Relaxed surfaces of Tc3Zr4BiBa (P4/nmm)

Miller indices refer to the conventional cell with roughly a = 4.7 Å, c = 19.5 Å. A slab's termination, or an adsorbate's site, needn't be the most stable one. Unless it was free, the lattice is the bulk crystal's, which may come from another functional.

A (001) slab (2 Ba, 2 Bi, 6 Tc and 8 Zr atoms), relaxed in r2SCAN:
18
Lattice="4.673 0 0 0 4.673 0 0 0 32.1285" pbc="T T F"
Ba 3.505 3.505 7.894
Bi 1.168 1.168 8.992
Zr 3.505 1.168 11.256
Zr 1.168 3.505 11.256
Tc 3.505 3.505 12.709
Tc 1.168 1.168 12.756
Zr 3.505 1.168 14.447
Zr 1.168 3.505 14.447
Tc 1.168 1.168 16.061
Tc 3.505 3.505 16.068
Zr 3.505 1.168 17.682
Zr 1.168 3.505 17.682
Tc 1.168 1.168 19.419
Tc 3.505 3.505 19.372
Zr 3.505 1.168 20.873
Zr 1.168 3.505 20.873
Bi 3.505 3.505 23.137
Ba 1.168 1.168 24.235

A (001) slab with Bi2Tc6Zr8 beyond the crystal's formula (6 Ba, 8 Bi, 24 Tc and 32 Zr atoms), relaxed in r2SCAN:
70
Lattice="6.6087 0 0 0 6.6087 0 0 0 51.566" pbc="T T F"
Ba 4.956 0 8.024
Bi 1.652 0 9.22
Bi 4.956 3.304 9.222
Zr 0.017 1.668 11.271
Zr 3.288 1.668 11.271
Zr 0.017 4.94 11.271
Zr 3.288 4.94 11.271
Tc 4.956 0 12.708
Tc 1.652 0 12.757
Tc 1.652 3.304 12.752
Tc 4.956 3.304 12.757
Zr 3.307 1.649 14.457
Zr 6.606 1.649 14.457
Zr 3.307 4.959 14.457
Zr 6.606 4.959 14.457
Tc 1.652 0 16.055
Tc 4.956 0 16.062
Tc 1.652 3.304 16.077
Tc 4.956 3.304 16.055
Zr 0 1.652 17.685
Zr 3.305 1.652 17.685
Zr 0 4.957 17.685
Zr 3.305 4.957 17.685
Tc 1.652 0 19.419
Tc 4.956 0 19.373
Tc 1.652 3.304 19.378
Tc 4.956 3.304 19.419
Zr 0 1.652 20.879
Zr 3.305 1.652 20.879
Zr 0 4.957 20.879
Zr 3.305 4.957 20.879
Bi 4.956 0 23.167
Bi 1.652 3.304 23.164
Ba 1.652 0 24.228
Ba 4.956 3.304 24.227
Ba 4.956 0 27.339
Ba 1.652 3.304 27.338
Bi 1.652 0 28.402
Bi 4.956 3.304 28.399
Zr 0 1.653 30.687
Zr 3.305 1.653 30.687
Zr 0 4.956 30.687
Zr 3.305 4.956 30.687
Tc 4.956 0 32.147
Tc 1.652 3.304 32.147
Tc 1.652 0 32.188
Tc 4.956 3.304 32.193
Zr 0 1.652 33.881
Zr 3.305 1.652 33.881
Zr 0 4.956 33.881
Zr 3.305 4.956 33.881
Tc 1.652 0 35.489
Tc 4.956 0 35.511
Tc 1.652 3.304 35.511
Tc 4.956 3.304 35.504
Zr 3.307 1.655 37.109
Zr 6.606 1.655 37.109
Zr 3.307 4.954 37.109
Zr 6.606 4.954 37.109
Tc 1.652 0 38.814
Tc 4.956 0 38.809
Tc 1.652 3.304 38.809
Tc 4.956 3.304 38.858
Zr 0.017 1.636 40.295
Zr 3.288 1.636 40.295
Zr 0.017 4.973 40.295
Zr 3.288 4.973 40.295
Bi 4.956 0 42.344
Bi 1.652 3.304 42.346
Ba 4.956 3.304 43.542

A (001) slab with Bi4Tc6Zr8 beyond the crystal's formula (2 Ba, 6 Bi, 12 Tc and 16 Zr atoms), relaxed in r2SCAN:
36
Lattice="6.6087 0 0 0 6.6087 0 0 0 32.1285" pbc="T T F"
Ba 4.956 0 7.833
Bi 1.652 0 9.021
Bi 1.652 3.304 8.957
Bi 4.956 3.304 9.021
Zr 3.319 1.638 11.264
Zr 6.594 1.638 11.264
Zr 3.319 4.971 11.264
Zr 6.594 4.971 11.264
Tc 1.652 3.304 12.732
Tc 1.652 0 12.761
Tc 4.956 0 12.755
Tc 4.956 3.304 12.759
Zr -0.001 1.651 14.448
Zr 3.305 1.651 14.448
Zr -0.001 4.958 14.448
Zr 3.305 4.958 14.448
Tc 1.652 0 16.067
Tc 4.956 0 16.072
Tc 1.652 3.304 16.062
Tc 4.956 3.304 16.056
Zr -0.001 1.654 17.681
Zr 3.305 1.654 17.681
Zr -0.001 4.955 17.681
Zr 3.305 4.955 17.681
Tc 1.652 0 19.397
Tc 4.956 0 19.369
Tc 1.652 3.304 19.368
Tc 4.956 3.304 19.374
Zr 3.319 1.666 20.864
Zr 6.594 1.666 20.864
Zr 3.319 4.942 20.864
Zr 6.594 4.942 20.864
Bi 4.956 0 23.107
Bi 1.652 3.304 23.108
Bi 1.652 0 23.172
Ba 4.956 3.304 24.296
